Relaxed structures from a DFT study of CHCHCH adsorbed on Ni-terminated δ-Ni2Si(100) (axes b < a < c)

They can include metastable forms and reference structures, such as a clean host or a free molecule. Learned potentials proposed many of the starting structures, and made any amorphous part.

A slab (C3H3Ni48Si24), relaxed in rev-vdW-DF2 with the first 32 atoms held:
78
Lattice="10.2355 0 0 -0.551 10.2207 0 0 0 22.5" pbc="T T F"
Ni 0.311 1.679 6
Ni 7.85 4.234 6
Ni 5.154 6.789 6
Ni 2.457 9.344 6
Ni 4.737 0.949 6.646
Ni 2.041 3.504 6.646
Ni 9.58 6.059 6.646
Ni 6.883 8.614 6.646
Si 9.008 0.055 6.872
Si 6.311 2.61 6.872
Si 3.615 5.165 6.872
Si 0.918 7.72 6.872
Si 2.542 1.332 7.232
Si -0.155 3.887 7.232
Si 7.384 6.443 7.232
Si 4.687 8.998 7.232
Ni 8.507 2.226 7.459
Ni 5.81 4.782 7.459
Ni 3.114 7.337 7.459
Ni 0.417 9.892 7.459
Ni 6.777 0.401 8.104
Ni 4.081 2.956 8.104
Ni 1.384 5.511 8.104
Ni 8.923 8.067 8.104
Ni 0.762 2.154 8.508
Ni 8.3 4.709 8.508
Ni 5.604 7.264 8.508
Ni 2.907 9.819 8.508
Ni 9.268 0.329 9.154
Ni 6.571 2.884 9.154
Ni 3.874 5.439 9.154
Ni 1.178 7.994 9.154
Si 4.983 1.208 9.215
Si 2.297 3.776 9.382
Si 9.841 6.335 9.353
Si 7.141 8.885 9.383
Si 8.757 2.462 9.787
Si 6.032 5.044 9.787
Si 3.334 7.568 9.783
Si 0.636 10.125 9.783
Ni 2.782 1.58 9.931
Ni 0.078 4.135 9.922
Ni 7.619 6.688 9.923
Ni 4.922 9.25 9.932
Ni 1.79 5.919 10.534
Ni 9.308 8.494 10.534
Ni 7.24 0.827 10.554
Ni 4.481 3.442 10.554
Ni 7.891 4.277 11.04
Ni 2.506 9.396 11.036
Ni 0.395 1.727 11.058
Ni 5.197 6.875 11.058
Ni 4.791 1.005 11.404
Ni 2.082 3.409 11.636
Ni 9.557 6.035 11.586
Ni 6.785 8.65 11.637
Si 6.341 2.642 11.995
Ni 8.534 2.196 12.224
Si -0.129 3.865 12.245
Ni 5.779 4.807 12.224
Si 7.36 6.467 12.245
Ni 3.062 7.268 12.175
Ni 0.351 9.837 12.175
Si 2.592 1.183 12.287
Si 3.545 5.059 12.288
Si 0.841 7.64 12.299
Si 4.535 9.04 12.287
Si 8.354 10.2 12.288
Ni 1.358 5.456 12.899
Ni 8.868 8.037 12.9
Ni 6.673 0.532 12.96
Ni 4.216 2.86 12.96
C 3.357 1.378 14.028
C 4.69 9.816 14.027
C 4.331 0.52 14.603
H 2.689 1.853 14.761
H 5.201 9.175 14.761
H 4.351 0.542 15.703

A slab (C3H3Ni48Si24), relaxed in rev-vdW-DF2 with the first 32 atoms held:
78
Lattice="10.2355 0 0 -0.551 10.2207 0 0 0 22.5" pbc="T T F"
Ni 0.311 1.679 6
Ni 7.85 4.234 6
Ni 5.154 6.789 6
Ni 2.457 9.344 6
Ni 4.737 0.949 6.646
Ni 2.041 3.504 6.646
Ni 9.58 6.059 6.646
Ni 6.883 8.614 6.646
Si 9.008 0.055 6.872
Si 6.311 2.61 6.872
Si 3.615 5.165 6.872
Si 0.918 7.72 6.872
Si 2.542 1.332 7.232
Si -0.155 3.887 7.232
Si 7.384 6.443 7.232
Si 4.687 8.998 7.232
Ni 8.507 2.226 7.459
Ni 5.81 4.782 7.459
Ni 3.114 7.337 7.459
Ni 0.417 9.892 7.459
Ni 6.777 0.401 8.104
Ni 4.081 2.956 8.104
Ni 1.384 5.511 8.104
Ni 8.923 8.067 8.104
Ni 0.762 2.154 8.508
Ni 8.3 4.709 8.508
Ni 5.604 7.264 8.508
Ni 2.907 9.819 8.508
Ni 9.268 0.329 9.154
Ni 6.571 2.884 9.154
Ni 3.874 5.439 9.154
Ni 1.178 7.994 9.154
Si 2.295 3.778 9.347
Si 7.131 8.881 9.262
Si 4.997 1.222 9.369
Si 9.843 6.332 9.371
Si 8.736 2.473 9.781
Si 6.03 5.025 9.788
Si 3.325 7.574 9.784
Si 0.662 10.127 9.783
Ni 2.782 1.583 9.931
Ni 0.069 4.134 9.938
Ni 7.62 6.689 9.906
Ni 4.921 9.248 9.932
Ni 4.506 3.388 10.54
Ni 1.778 5.926 10.526
Ni 7.199 0.867 10.567
Ni 9.358 8.492 10.551
Ni 0.36 1.719 11.047
Ni 7.874 4.284 11.036
Ni 5.167 6.838 11.057
Ni 2.55 9.416 11.058
Ni 6.862 8.638 11.452
Ni 4.794 0.896 11.618
Ni 2.026 3.482 11.58
Ni 9.498 6.072 11.618
Si 8.995 0.049 12.039
Ni 8.493 2.241 12.226
Si 6.258 2.57 12.226
Ni 5.763 4.765 12.226
Si 7.304 6.453 12.223
Ni 2.998 7.292 12.175
Ni 0.425 9.852 12.199
Si 2.564 1.313 12.252
Si -0.169 3.889 12.26
Si 3.53 5.102 12.288
Si 0.759 7.635 12.324
Si 4.68 8.865 12.281
Ni 4.054 2.925 12.898
Ni 1.327 5.471 12.906
Ni 6.874 0.426 13.019
Ni 8.684 8.129 12.966
C 5.11 9.325 14.043
C 7.668 9.316 14.114
H 4.249 9.647 14.642
C 6.367 9.436 14.687
H 8.437 9.768 14.765
H 6.344 9.822 15.716

A slab (C3H3Ni48Si24), relaxed in rev-vdW-DF2 with the first 32 atoms held:
78
Lattice="10.2355 0 0 -0.551 10.2207 0 0 0 22.5" pbc="T T F"
Ni 0.311 1.679 6
Ni 7.85 4.234 6
Ni 5.154 6.789 6
Ni 2.457 9.344 6
Ni 4.737 0.949 6.646
Ni 2.041 3.504 6.646
Ni 9.58 6.059 6.646
Ni 6.883 8.614 6.646
Si 9.008 0.055 6.872
Si 6.311 2.61 6.872
Si 3.615 5.165 6.872
Si 0.918 7.72 6.872
Si 2.542 1.332 7.232
Si -0.155 3.887 7.232
Si 7.384 6.443 7.232
Si 4.687 8.998 7.232
Ni 8.507 2.226 7.459
Ni 5.81 4.782 7.459
Ni 3.114 7.337 7.459
Ni 0.417 9.892 7.459
Ni 6.777 0.401 8.104
Ni 4.081 2.956 8.104
Ni 1.384 5.511 8.104
Ni 8.923 8.067 8.104
Ni 0.762 2.154 8.508
Ni 8.3 4.709 8.508
Ni 5.604 7.264 8.508
Ni 2.907 9.819 8.508
Ni 9.268 0.329 9.154
Ni 6.571 2.884 9.154
Ni 3.874 5.439 9.154
Ni 1.178 7.994 9.154
Si 2.292 3.769 9.312
Si 4.991 1.227 9.391
Si 9.844 6.327 9.39
Si 7.142 8.888 9.365
Si 8.732 2.461 9.784
Si 6.052 5.021 9.791
Si 3.339 7.591 9.791
Si 0.639 10.13 9.784
Ni 7.625 6.69 9.934
Ni 4.921 9.252 9.935
Ni 2.773 1.577 9.966
Ni 0.077 4.131 9.966
Ni 4.503 3.4 10.523
Ni 1.804 5.957 10.523
Ni 7.184 0.871 10.559
Ni 9.371 8.498 10.559
Ni 0.391 1.763 10.931
Ni 7.909 4.237 11.036
Ni 5.158 6.794 11.046
Ni 2.456 9.404 11.037
Ni 2.082 3.548 11.548
Ni 4.641 0.924 11.64
Ni 9.56 5.962 11.639
Ni 6.808 8.535 11.589
Ni 8.524 2.124 12.245
Ni 5.822 4.726 12.207
Ni 3.058 7.346 12.208
Ni 0.313 9.905 12.247
Si 8.311 10.122 12.216
Si 6.272 2.508 12.265
Si 3.607 5.158 12.291
Si 7.375 6.383 12.268
Si 0.819 7.677 12.265
Si 4.628 8.985 12.268
Si 2.458 1.447 12.374
Si -0.037 3.811 12.372
Ni 6.703 0.326 12.913
Ni 4.1 2.989 12.891
Ni 1.415 5.533 12.891
Ni 8.851 7.989 12.913
C 1.327 0.872 13.836
C 9.684 2.652 13.834
C 0.364 1.738 14.408
H 1.876 0.273 14.575
H 9.055 3.17 14.572
H 0.335 1.708 15.508

A slab (C3H3Ni48Si24), relaxed in rev-vdW-DF2 with the first 32 atoms held:
78
Lattice="10.2355 0 0 -0.551 10.2207 0 0 0 22.5" pbc="T T F"
Ni 0.311 1.679 6
Ni 7.85 4.234 6
Ni 5.154 6.789 6
Ni 2.457 9.344 6
Ni 4.737 0.949 6.646
Ni 2.041 3.504 6.646
Ni 9.58 6.059 6.646
Ni 6.883 8.614 6.646
Si 9.008 0.055 6.872
Si 6.311 2.61 6.872
Si 3.615 5.165 6.872
Si 0.918 7.72 6.872
Si 2.542 1.332 7.232
Si -0.155 3.887 7.232
Si 7.384 6.443 7.232
Si 4.687 8.998 7.232
Ni 8.507 2.226 7.459
Ni 5.81 4.782 7.459
Ni 3.114 7.337 7.459
Ni 0.417 9.892 7.459
Ni 6.777 0.401 8.104
Ni 4.081 2.956 8.104
Ni 1.384 5.511 8.104
Ni 8.923 8.067 8.104
Ni 0.762 2.154 8.508
Ni 8.3 4.709 8.508
Ni 5.604 7.264 8.508
Ni 2.907 9.819 8.508
Ni 9.268 0.329 9.154
Ni 6.571 2.884 9.154
Ni 3.874 5.439 9.154
Ni 1.178 7.994 9.154
Si 7.127 8.872 9.274
Si 4.982 1.229 9.354
Si 2.301 3.779 9.374
Si 9.846 6.318 9.354
Si 8.754 2.494 9.743
Si 0.671 10.153 9.743
Si 6.051 5.025 9.796
Si 3.344 7.59 9.796
Ni 7.631 6.688 9.92
Ni 4.919 9.258 9.92
Ni 2.782 1.588 9.961
Ni 0.087 4.141 9.961
Ni 7.166 0.93 10.543
Ni 4.491 3.418 10.538
Ni 1.823 5.946 10.538
Ni 9.43 8.484 10.543
Ni 0.321 1.689 11.018
Ni 5.204 6.843 11.039
Ni 7.903 4.174 11.089
Ni 2.395 9.394 11.089
Ni 6.871 8.601 11.495
Ni 4.747 0.889 11.604
Ni 2 3.461 11.614
Ni 9.519 6.066 11.604
Si 8.993 0.039 11.754
Si 6.261 2.553 12.165
Ni 5.786 4.774 12.213
Ni 3.107 7.313 12.213
Si 0.864 7.667 12.165
Si 2.528 1.296 12.3
Si -0.19 3.872 12.3
Si 3.538 5.084 12.313
Si 7.364 6.464 12.264
Si 4.71 8.979 12.264
Ni 8.518 2.146 12.509
Ni 0.336 9.899 12.508
Ni 4.071 2.905 12.882
Ni 1.333 5.499 12.882
Ni 6.904 0.365 12.954
Ni 8.88 8.192 12.954
C 8.286 1.165 14.173
C 9.605 9.615 14.173
C 9.157 0.212 14.753
H 7.729 1.765 14.911
H -0.001 9.091 14.911
H 9.059 0.108 15.846
